Relaxed point defects in HgMoO4 (C2/c)

Each is one defect in a periodic cell, named by the atoms that it adds and removes. Nearby atoms may have rearranged, and its site needn't be the most stable one. Unless it was free, the lattice is the bulk crystal's, which may come from another functional.

Mo in place of one O atom (Hg12Mo13O47, charge +7, atomic moments summing to 0.8 μB), loosely relaxed in r2SCAN:
72
Lattice="3.8391 0 -9.5336 5.6393 9.2039 0.0354 5.6393 -9.2039 0.0354" pbc="T T T"
O 10.512 3.624 -9.441
O 8.175 5.341 -9.378
O 10.502 -2.55 -9.288
O 8.186 -0.817 -9.303
O 5.417 -0.877 -9.191
Mo 8.964 4.167 -8.43
Mo 8.929 -1.951 -8.29
Mo 8.208 -6.972 -7.902
Mo 5.4 0.351 -7.86
O 4.396 1.963 -7.798
O 7.446 3.487 -7.453
Hg 10.964 0.922 -7.31
O 7.55 -2.691 -7.249
O 13.12 0.733 -7.228
Hg 5.864 4.69 -7.164
O 9.836 5.103 -7.22
O 7.575 -5.501 -7.095
O 9.833 -0.971 -7.121
O 6.919 0.744 -7.14
O 7.468 7.154 -7.102
O 9.449 2.368 -7.02
O 9.714 -3.629 -6.82
O 4.213 -0.432 -6.737
Hg 5.47 -2.513 -6.575
Mo 8.071 2.049 -5.858
Mo 8.114 8.078 -5.827
Mo 8.321 -4.189 -5.744
O 6.437 2.608 -5.078
O 8.633 0.698 -5.023
O 9.077 -5.434 -4.886
O 6.663 -3.919 -4.889
O 8.979 6.97 -4.86
O 6.253 -1.156 -4.803
O 12.211 -0.672 -4.819
O 11.643 2.022 -4.771
Hg 10.419 -1.633 -4.734
O 2.908 0.665 -4.685
O 8.605 3.486 -4.656
O 6.321 5.373 -4.66
Hg 4.891 -4.952 -4.594
O 8.681 -2.681 -4.482
Hg 4.788 1.532 -4.535
Mo 7 -8.032 -3.695
Mo 7.058 4.259 -3.587
Mo 7.057 -1.969 -3.495
O 7.623 -6.801 -2.661
O 7.863 -0.764 -2.609
O 11.098 0.395 -2.599
O 5.55 3.694 -2.57
O 8.044 5.243 -2.596
O 5.541 -2.475 -2.484
Hg 9.313 1.431 -2.396
Hg 9.442 -4.499 -2.296
Hg 3.797 -1.389 -2.292
O 5.193 0.875 -2.277
O 7.576 2.486 -2.309
O 5.218 -5.218 -2.213
O 7.629 -3.57 -2.168
O 2.035 -0.295 -2.19
O 5.838 6.734 -1.837
Mo 6.081 8.281 -1.265
Mo 6.12 1.891 -1.213
Mo 6.07 -4.177 -1.147
Hg 2.579 2.023 -0.491
O 10.233 -0.506 -0.313
O 6.955 0.799 -0.168
O 4.639 2.528 -0.178
O 6.907 -5.297 -0.109
O 4.559 -3.577 -0.117
Hg 8.347 4.755 -0.13
Hg 8.43 -1.531 0.002
O 9.583 2.376 0.039

Mo in place of one O atom (Hg12Mo13O47, charge -1, atomic moments summing to 0.9 μB), loosely relaxed in r2SCAN:
72
Lattice="3.8391 0 -9.5336 5.6393 9.2039 0.0354 5.6393 -9.2039 0.0354" pbc="T T T"
O 8.469 -6.815 -9.471
O 10.411 0.884 -9.49
O 8.12 -0.909 -9.419
O 9.291 8.767 -9.371
O 10.468 -2.578 -9.327
O 10.441 3.619 -9.309
O 8.121 5.387 -9.312
Hg 6.495 1.127 -9.172
Mo 8.996 -1.959 -8.352
Mo 8.94 4.269 -8.297
Mo 9.375 -8.008 -8.191
O 7.442 -2.656 -7.392
O 13.296 0.781 -7.332
Hg 11.425 1.606 -7.276
O 9.871 5.298 -7.252
Hg 5.679 -1.64 -7.218
O 9.781 -0.906 -7.242
O 4.508 2.319 -7.19
O 7.534 3.631 -7.171
O 7.225 -5.39 -7.05
O 12.813 -1.94 -7.087
Hg 5.77 4.641 -7.079
O 9.564 -3.675 -7.004
O 4.062 -0.405 -6.883
O 7.316 0.759 -6.877
O 9.6 2.497 -6.914
Mo 8.081 -4.331 -5.998
Mo 8.038 8.216 -5.972
Mo 8.172 1.837 -5.828
O 6.533 -3.753 -4.967
O 8.798 7.051 -4.978
O 8.907 -5.373 -4.913
O 12.087 -0.472 -4.895
Hg 10.316 -1.535 -4.79
O 5.983 -1.052 -4.752
O 9.039 0.789 -4.789
O 6.615 2.388 -4.793
O 8.557 -2.597 -4.72
O 2.901 0.683 -4.685
Hg 4.773 1.512 -4.675
Hg 10.386 4.494 -4.703
O 11.697 2.238 -4.638
O 8.612 3.543 -4.536
O 6.212 5.159 -4.544
Mo 6.933 -8.025 -3.672
Mo 6.95 -2.054 -3.74
Mo 7.094 4.114 -3.484
O 7.849 -0.894 -2.891
O 5.481 -2.665 -2.598
Hg 3.809 -1.522 -2.463
O 5.48 3.637 -2.478
O 7.983 5.222 -2.516
O 7.655 -6.789 -2.366
O 2.043 -0.515 -2.421
Hg 9.363 -4.588 -2.322
O 5.187 -5.416 -2.206
O 7.576 -3.619 -2.236
O 10.839 -2.093 -2.165
O 5.058 0.852 -2.222
O 11.326 0.835 -2.067
O 7.478 2.474 -2.076
Hg 8.937 0.85 -1.587
Mo 6.104 -4.164 -1.153
Mo 6.322 8.005 -1.244
Mo 5.858 1.943 -1.119
Mo 6.271 -6.681 -0.974
O 1.634 -2.326 -0.379
O 4.565 -3.698 -0.189
O 4.434 2.635 -0.134
O 7.125 -5.246 0.04
Hg 8.509 -1.248 -0.02
Hg 8.425 4.495 -0.011

Mo in place of one Hg atom (Hg11Mo13O48, charge +4), loosely relaxed in r2SCAN:
72
Lattice="3.8391 0 -9.5336 5.6393 9.2039 0.0354 5.6393 -9.2039 0.0354" pbc="T T T"
O 10.424 -2.299 -9.47
O 7.932 2.204 -9.459
O 8.344 -7.016 -9.448
O 7.838 -0.611 -9.424
O 10.239 3.5 -9.413
O 5.384 0.764 -9.302
O 8.001 5.231 -9.348
Mo 8.979 -1.874 -8.391
Mo 9.098 -7.984 -8.271
Mo 8.872 4.272 -8.214
O 7.444 -2.461 -7.419
O 9.707 -0.729 -7.398
O 9.955 -6.898 -7.284
O 9.783 5.379 -7.297
O 7.168 -5.219 -7.241
Hg 11.269 -4.575 -7.175
O 9.522 -3.463 -7.166
O 13.198 0.771 -7.216
Hg 5.722 -1.444 -7.08
Hg 11.386 1.698 -7.089
O 7.456 3.68 -7.119
O 12.726 -1.987 -7.042
O 3.929 -0.474 -6.983
O 7.226 0.812 -6.858
O 9.553 2.563 -6.95
Mo 7.985 -4.182 -6.113
Mo 8.031 8.117 -5.96
Mo 8.074 1.895 -5.862
O 8.906 -5.235 -5.136
O 6.507 -3.616 -5.062
O 8.772 6.938 -4.97
Hg 10.368 -1.466 -4.761
O 12.162 -0.438 -4.813
O 9 0.882 -4.806
O 6.543 2.494 -4.823
O 8.602 -2.491 -4.687
Hg 4.773 1.513 -4.697
Hg 10.36 4.618 -4.726
O 6.272 5.341 -4.606
O 6.231 -0.838 -4.54
O 3.009 0.495 -4.52
O 8.602 3.603 -4.473
O 6.505 -6.827 -4.371
Mo 7.13 -1.947 -3.579
Mo 7.003 4.209 -3.576
Mo 7.131 -8.116 -3.496
O 5.554 -2.697 -2.701
O 5.489 3.527 -2.553
Hg 3.73 -1.846 -2.542
O 11.298 0.46 -2.471
Hg 9.353 -4.68 -2.387
O 7.943 -0.945 -2.43
Hg 9.467 1.468 -2.371
O 7.832 5.152 -2.37
O 7.585 -3.711 -2.286
O 5.342 6.852 -2.265
O 5.24 -5.474 -2.194
O 7.548 2.254 -2.181
O 2.434 1.885 -2.143
O 2.169 -0.612 -2.009
O 4.873 0.89 -1.888
Mo 6.015 -4.266 -1.25
Mo 6.133 7.883 -1.177
Mo 6.134 1.931 -1.095
Mo 3.138 0.883 -0.574
O 4.496 -3.483 -0.321
O 10.438 -0.541 -0.076
O 6.936 6.851 -0.065
O 6.869 -5.119 -0.042
Hg 8.535 -1.513 0.031
O 6.838 0.816 -0.028
Hg 8.298 4.669 0.013

Mo in place of one Hg atom (Hg11Mo13O48, charge +3, atomic moments summing to 0.9 μB), loosely relaxed in r2SCAN:
72
Lattice="3.8391 0 -9.5336 5.6393 9.2039 0.0354 5.6393 -9.2039 0.0354" pbc="T T T"
O 7.929 2.208 -9.483
O 8.306 -7.073 -9.439
O 7.84 -0.647 -9.352
O 5.225 0.639 -9.356
O 10.258 3.48 -9.424
O 8.035 5.197 -9.368
Mo 8.931 -1.838 -8.399
Mo 9.205 -8.006 -8.316
Mo 8.896 4.254 -8.218
O 7.441 -2.481 -7.369
O 9.743 -0.765 -7.379
O 9.979 -6.879 -7.305
O 9.799 5.37 -7.303
O 7.173 -5.236 -7.209
Hg 11.286 -4.558 -7.163
O 13.236 0.724 -7.223
O 9.523 -3.487 -7.138
Hg 5.711 -1.462 -7.091
Hg 11.434 1.671 -7.116
O 7.471 3.681 -7.128
O 12.736 -2.024 -7.014
O 3.943 -0.453 -6.992
O 9.582 2.542 -6.966
O 7.235 0.821 -6.865
Mo 8.009 -4.194 -6.098
Mo 8.011 8.158 -5.979
Mo 8.093 1.897 -5.875
O 8.921 -5.243 -5.097
O 6.526 -3.623 -5.036
O 8.815 7.025 -4.97
Hg 10.362 -1.446 -4.757
O 12.149 -0.411 -4.83
O 9.001 0.885 -4.806
O 6.55 2.5 -4.839
Hg 4.735 -4.579 -4.747
O 8.611 -2.496 -4.663
Hg 4.758 1.549 -4.728
O 6.224 -0.839 -4.566
O 6.284 5.348 -4.595
O 2.986 0.56 -4.516
O 8.608 3.613 -4.492
O 6.449 -6.8 -4.394
Mo 7.115 -1.942 -3.592
Mo 7.013 4.2 -3.58
Mo 7.096 -8.069 -3.495
O 5.547 -2.696 -2.71
Hg 3.74 -1.812 -2.552
O 5.485 3.519 -2.565
O 7.918 -0.918 -2.46
O 11.272 0.439 -2.475
Hg 9.362 -4.661 -2.385
O 7.847 5.122 -2.366
O 7.596 -3.686 -2.26
Hg 9.466 1.457 -2.305
O 5.405 6.874 -2.254
O 5.23 -5.432 -2.159
O 7.534 2.236 -2.197
O 2.305 1.954 -2.127
O 2.197 -0.567 -2.017
O 4.844 0.878 -1.904
Mo 6.033 -4.24 -1.212
Mo 6.114 1.918 -1.112
Mo 6.149 7.915 -1.14
Mo 3.134 0.91 -0.625
O 4.494 -3.493 -0.281
O 10.374 -0.618 -0.076
O 6.819 0.801 -0.051
O 6.982 6.866 -0.062
O 6.889 -5.126 -0.031
O 6.563 -2.317 0.031
Hg 8.479 -1.522 0.025
Hg 8.314 4.645 0.028
